Relaxed point defects in ScLaW2N6 (C2/c)

Each is one defect in a periodic cell, named by the atoms that it adds and removes. Nearby atoms may have rearranged, and its site needn't be the most stable one. Unless it was free, the lattice is the bulk crystal's, which may come from another functional.

O in place of one N atom (La6N35OSc6W12, atomic moments summing to 0.9 μB), loosely relaxed in r2SCAN:
60
Lattice="0 9.5379 0 -7.0959 4.769 5.6758 8.8365 0 5.7055" pbc="T T T"
N 0.898 0.95 0.765
N 1.182 7.267 1.05
La -0.499 2.943 1.421
Sc -0.453 8.741 1.429
W 1.77 5.661 1.597
N -2.067 7.287 1.775
N -1.758 10.46 2.085
N 2.911 9.394 2.747
N -2.374 4.609 2.765
N 0.574 4.926 2.899
N 5.29 3.829 3.6
N -0.047 8.599 3.596
N 0.295 2.254 3.872
N 5.611 7.027 3.906
W -3.558 3.853 4.062
W 1.748 8.624 4.077
La 3.971 1.825 4.283
Sc 3.98 5.556 4.271
La -1.33 6.602 4.254
Sc -1.333 10.321 4.254
W 0.883 3.857 4.434
W -4.431 8.637 4.421
W 6.201 8.635 4.444
N 2.369 7.027 4.624
N -2.969 11.785 4.617
N 2.667 3.835 4.931
N -2.658 8.592 4.953
N -3.277 4.913 5.623
N 7.361 4.928 5.647
N 2.051 9.7 5.632
N -0.316 4.592 5.734
N -5.613 9.341 5.748
N 5.006 9.377 5.744
N 4.38 5.702 6.442
N -0.923 10.467 6.426
N 4.711 2.502 6.735
N -0.621 7.256 6.733
W -4.43 5.679 6.901
W 6.164 5.683 6.936
W 0.868 10.441 6.927
Sc 3.075 3.979 7.11
La 3.069 7.713 7.095
Sc -2.198 8.775 7.099
La -2.248 12.468 7.098
W -0.016 5.655 7.276
W 5.295 10.431 7.287
O -3.774 7.315 7.524
N 1.464 12.047 7.485
N 1.765 5.701 7.785
N -3.539 10.45 7.767
N 1.158 9.371 8.47
N -1.215 4.929 8.58
N 4.098 9.703 8.587
N 3.497 3.83 9.273
N 3.814 7.029 9.596
W -0.024 8.636 9.779
Sc 2.192 5.56 9.949
La 2.179 11.375 9.949
N 0.568 7.03 10.334
N 0.891 13.391 10.627

O in place of one N atom (La6N35OSc6W12, charge -1), loosely relaxed in r2SCAN:
60
Lattice="0 9.5379 0 -7.0959 4.769 5.6758 8.8365 0 5.7055" pbc="T T T"
N 0.892 0.9 0.725
N 1.178 7.277 1.039
La -0.359 2.937 1.367
Sc -0.435 8.712 1.428
W 1.774 5.672 1.583
N -2.084 7.245 1.786
N -1.709 10.441 2.104
N -2.333 4.554 2.729
N 2.921 9.388 2.798
N 0.584 4.931 2.881
W -3.621 3.166 3.229
N 5.277 3.838 3.6
N -0.042 8.539 3.603
N 0.286 2.257 3.897
N 5.545 7.085 3.943
W 1.734 8.619 4.099
La 3.947 1.871 4.306
Sc 3.983 5.589 4.263
La -1.492 6.504 4.264
Sc -1.35 10.318 4.301
W 0.866 3.87 4.421
W -4.435 8.604 4.442
W 6.144 8.696 4.449
N 2.358 7.025 4.639
N -2.888 11.786 4.667
N 2.646 3.85 4.938
N -2.661 8.576 4.967
N 7.374 4.935 5.614
N 2.023 9.676 5.65
N -0.322 4.611 5.725
N -5.643 9.379 5.723
N 4.98 9.536 5.718
O -3.162 5.121 5.779
N 4.367 5.704 6.425
N -0.935 10.467 6.46
N -0.626 7.284 6.744
N 4.871 2.741 6.858
W 6.163 5.642 6.933
La -2.306 12.519 6.945
W -4.429 5.714 6.957
W 0.845 10.424 6.95
Sc 3.005 4.037 7.076
La 3.128 7.708 7.109
Sc -2.255 8.758 7.119
W -0.025 5.68 7.27
W 5.356 10.494 7.394
N 1.455 12.028 7.472
N -3.939 7.34 7.558
N 1.762 5.715 7.785
N -3.543 10.491 7.76
N 1.162 9.358 8.489
N -1.22 4.966 8.56
N 4.149 9.615 8.584
N 3.498 3.759 9.251
N 3.812 6.993 9.619
W -0.032 8.616 9.78
Sc 2.217 5.508 9.96
La 2.095 11.368 9.992
N 0.584 7.018 10.336
N 0.844 13.386 10.64

O in place of one N atom (La16N95OSc16W32, charge +1), loosely relaxed in r2SCAN:
160
Lattice="12.4067 0 -5.6659 8.8365 -9.5379 5.7055 -8.8365 -9.5379 -5.7055" pbc="T T T"
N 4.49 -8.6 -10.596
Sc 3.112 -10.345 -9.938
N 1.823 -8.618 -9.279
N 6.503 -9.686 -8.6
N -1.159 -9.378 -8.48
N 8.854 -15.243 -7.766
N 3.536 -10.477 -7.77
N 8.856 -5.696 -7.773
N 9.166 -12.041 -7.456
N 3.867 -7.278 -7.493
W 5.314 -10.433 -7.27
Sc 7.544 -13.526 -7.096
La 2.22 -12.479 -7.098
Sc 2.23 -8.754 -7.103
Sc 7.545 -3.978 -7.094
La 7.597 -7.685 -7.042
W -0.861 -10.438 -6.935
W 9.769 -10.44 -6.915
W 4.459 -5.678 -6.932
N 0.611 -7.267 -6.75
N 5.918 -12.032 -6.739
N 6.238 -15.238 -6.419
N 0.92 -10.467 -6.43
N 6.244 -5.712 -6.431
N 10.927 -14.138 -5.721
N -5.034 -9.38 -5.714
N 5.619 -9.381 -5.732
N 10.936 -4.609 -5.717
N 3.261 -14.467 -5.627
N -2.062 -9.697 -5.637
N 8.578 -9.695 -5.612
N 3.268 -4.938 -5.63
N 7.952 -13.369 -4.927
N 2.645 -8.604 -4.939
N 13.268 -8.607 -4.919
N 7.96 -3.844 -4.928
N 8.285 -16.574 -4.612
N 2.963 -11.804 -4.627
N 13.587 -11.814 -4.619
N -2.364 -7.039 -4.634
N 8.273 -7.044 -4.621
N 13.586 -2.26 -4.601
W -0.885 -13.407 -4.439
W 9.734 -13.394 -4.423
W -6.176 -8.623 -4.437
W 4.424 -8.639 -4.428
W 9.741 -3.871 -4.418
Sc 6.651 -15.09 -4.254
La -3.964 -11.382 -4.263
Sc 1.337 -10.324 -4.262
La 1.346 -6.602 -4.262
La 6.654 -1.842 -4.256
La 11.893 -16.117 -4.226
La 6.65 -11.37 -4.247
Sc 11.967 -10.324 -4.243
La 11.971 -6.602 -4.239
Sc 6.647 -5.554 -4.249
W 8.874 -18.181 -4.075
W 3.562 -13.406 -4.086
W 14.183 -13.413 -4.065
W -1.757 -8.64 -4.093
W 8.878 -8.643 -4.065
W 3.566 -3.873 -4.088
W 14.184 -3.866 -4.063
N 5.029 -16.576 -3.884
N -0.289 -11.804 -3.901
N 10.332 -11.793 -3.88
O -5.532 -7.007 -3.86
N 5.024 -7.038 -3.893
N 10.34 -2.268 -3.875
N 5.344 -13.375 -3.578
N 0.025 -8.603 -3.593
N 10.66 -8.606 -3.566
N 5.346 -3.84 -3.578
N -0.58 -14.468 -2.897
N 10.042 -14.464 -2.885
N 4.727 -9.7 -2.886
N 15.351 -9.704 -2.869
N -0.578 -4.933 -2.9
N 10.037 -4.935 -2.878
N 2.366 -14.147 -2.788
N 12.988 -14.149 -2.764
N -2.952 -9.374 -2.788
N 7.68 -9.379 -2.769
N 2.371 -4.606 -2.785
N 12.991 -4.605 -2.763
N 7.065 -15.232 -2.082
N 1.753 -10.469 -2.094
N 12.38 -10.473 -2.075
N 7.062 -5.705 -2.085
N 2.084 -16.818 -1.765
N 7.381 -12.044 -1.769
N 18.012 -12.037 -1.752
N 2.068 -7.269 -1.785
N 12.697 -7.271 -1.762
N 7.382 -2.504 -1.773
W -1.771 -15.206 -1.595
W 8.849 -15.202 -1.58
W 3.534 -10.44 -1.585
W 14.16 -10.441 -1.566
W -1.769 -5.667 -1.595
W 8.844 -5.674 -1.576
W 3.53 -0.896 -1.585
La 5.783 -17.23 -1.413
Sc 5.757 -13.513 -1.414
La 0.449 -12.472 -1.427
La 11.076 -12.473 -1.398
Sc 0.449 -8.752 -1.421
Sc 11.076 -8.753 -1.398
La 5.755 -7.707 -1.405
La 16.373 -7.706 -1.394
Sc 5.759 -3.988 -1.41
La 0.446 -2.936 -1.415
W 2.673 -15.206 -1.246
W 7.983 -10.442 -1.228
W 18.609 -10.434 -1.211
W 2.669 -5.668 -1.243
W 13.293 -5.668 -1.222
N -1.185 -7.274 -1.054
N -1.16 -16.801 -1.036
N 4.129 -12.044 -1.042
N 14.758 -12.046 -1.031
N 9.444 -7.276 -1.036
N 4.128 -2.497 -1.048
N 4.447 -15.251 -0.712
N -0.856 -10.473 -0.749
N 9.765 -10.471 -0.724
N 4.451 -5.702 -0.736
N 9.154 -14.144 -0.035
N 3.837 -9.379 -0.043
N 14.458 -9.382 -0.02
N 9.146 -4.61 -0.035
N 1.486 -14.505 0.079
N 6.789 -9.703 0.074
N 17.408 -9.7 0.086
N 1.477 -4.924 0.058
N 6.177 -13.372 0.762
N 11.487 -8.604 0.772
N 6.169 -3.838 0.759
N 11.807 -11.807 1.079
N 6.493 -7.036 1.072
W 7.964 -13.406 1.267
W 2.642 -8.638 1.256
W 13.267 -8.64 1.28
Sc 4.917 -15.043 1.425
La 4.862 -11.363 1.436
Sc 10.183 -10.326 1.437
La 10.175 -6.6 1.436
Sc 4.863 -5.558 1.434
W 7.093 -8.637 1.611
N 8.561 -11.806 1.81
N 3.24 -7.036 1.797
N 3.561 -13.389 2.102
N 8.876 -8.605 2.125
N 3.559 -3.837 2.109
N 13.562 -9.701 2.83
N 5.9 -9.372 2.915
N 10.593 -10.474 3.61
Sc 9.287 -8.749 4.274
N 7.987 -10.457 4.968

O in place of one N atom (La6N35OSc6W12, charge +1), loosely relaxed in HSE06:
60
Lattice="0 9.5379 0 -7.0959 4.769 5.6758 8.8365 0 5.7055" pbc="T T T"
N 0.923 0.934 0.766
N 1.173 7.256 1.054
La -0.513 2.958 1.437
Sc -0.461 8.725 1.419
W 1.773 5.661 1.591
N -2.072 7.272 1.786
N -1.749 10.457 2.086
N -2.388 4.618 2.793
N 2.921 9.398 2.77
N 0.587 4.917 2.891
N 5.29 3.84 3.597
N -0.03 8.606 3.594
N 0.284 2.267 3.879
N 5.59 7.048 3.909
W -3.573 3.869 4.081
W 1.742 8.646 4.104
La 4.032 1.857 4.328
Sc 3.972 5.558 4.272
La -1.314 6.612 4.26
Sc -1.336 10.324 4.256
W 0.885 3.857 4.429
W -4.424 8.634 4.418
W 6.203 8.637 4.438
N 2.344 7.051 4.617
N -2.968 11.814 4.603
N 2.665 3.83 4.935
N -2.655 8.593 4.958
N 2.04 9.682 5.648
N -0.307 4.61 5.724
N -3.31 4.906 5.667
N 7.34 4.927 5.666
N -5.6 9.355 5.738
N 5.019 9.392 5.736
N 4.382 5.704 6.436
N -0.922 10.469 6.431
N 4.712 2.487 6.748
N -0.626 7.252 6.742
W -4.44 5.674 6.938
W 0.86 10.44 6.948
W 6.154 5.683 6.955
Sc 3.076 3.986 7.107
La 3.077 7.704 7.113
Sc -2.184 8.797 7.096
La -2.236 12.467 7.113
W -0.014 5.66 7.271
W 5.308 10.427 7.289
O -3.784 7.28 7.508
N 1.468 12.03 7.467
N 1.763 5.701 7.786
N -3.543 10.455 7.77
N 1.15 9.388 8.49
N -1.201 4.926 8.575
N 4.114 9.687 8.58
N 3.495 3.833 9.275
N 3.808 7.035 9.613
W -0.03 8.645 9.793
Sc 2.185 5.557 9.937
La 2.187 11.374 9.956
N 0.568 7.052 10.338
N 0.886 13.385 10.632

O in place of one N atom (La6N35OSc6W12, atomic moments summing to 0.9 μB), loosely relaxed in HSE06:
60
Lattice="0 9.5379 0 -7.0959 4.769 5.6758 8.8365 0 5.7055" pbc="T T T"
N 0.887 0.945 0.762
N 1.171 7.247 1.043
La -0.501 2.944 1.421
Sc -0.449 8.746 1.428
W 1.775 5.657 1.58
N -2.06 7.265 1.777
N -1.761 10.463 2.084
N -2.374 4.607 2.785
N 2.877 9.424 2.758
N 0.587 4.918 2.88
N 5.294 3.829 3.609
N -0.051 8.6 3.586
N 0.285 2.27 3.873
N 5.6 7.043 3.905
W -3.557 3.864 4.078
W 1.746 8.624 4.077
La 3.95 1.821 4.276
Sc 3.976 5.555 4.274
La -1.323 6.606 4.256
Sc -1.331 10.315 4.255
W 0.883 3.862 4.421
W -4.425 8.634 4.406
W 6.2 8.638 4.431
N 2.392 7.045 4.635
N -2.963 11.805 4.612
N 2.659 3.833 4.932
N -2.659 8.586 4.954
N -3.263 4.903 5.638
N -0.301 4.606 5.72
N 7.348 4.926 5.658
N -5.6 9.346 5.73
N 5.012 9.379 5.728
N 2.036 9.699 5.653
N 4.389 5.7 6.443
N -0.92 10.466 6.425
N 4.703 2.488 6.737
N -0.622 7.244 6.735
W -4.442 5.69 6.893
W 0.866 10.44 6.937
W 6.164 5.675 6.951
Sc 3.073 3.976 7.111
La 3.061 7.712 7.093
Sc -2.203 8.771 7.106
La -2.25 12.469 7.097
W -0.014 5.653 7.267
W 5.3 10.429 7.272
N 1.474 12.037 7.492
O -3.745 7.309 7.55
N 1.762 5.7 7.784
N -3.541 10.454 7.768
N 1.15 9.38 8.485
N -1.209 4.921 8.564
N 4.113 9.69 8.571
N 3.503 3.833 9.279
N 3.81 7.033 9.602
W -0.028 8.637 9.789
Sc 2.188 5.555 9.948
La 2.18 11.373 9.947
N 0.58 7.046 10.333
N 0.882 13.385 10.626
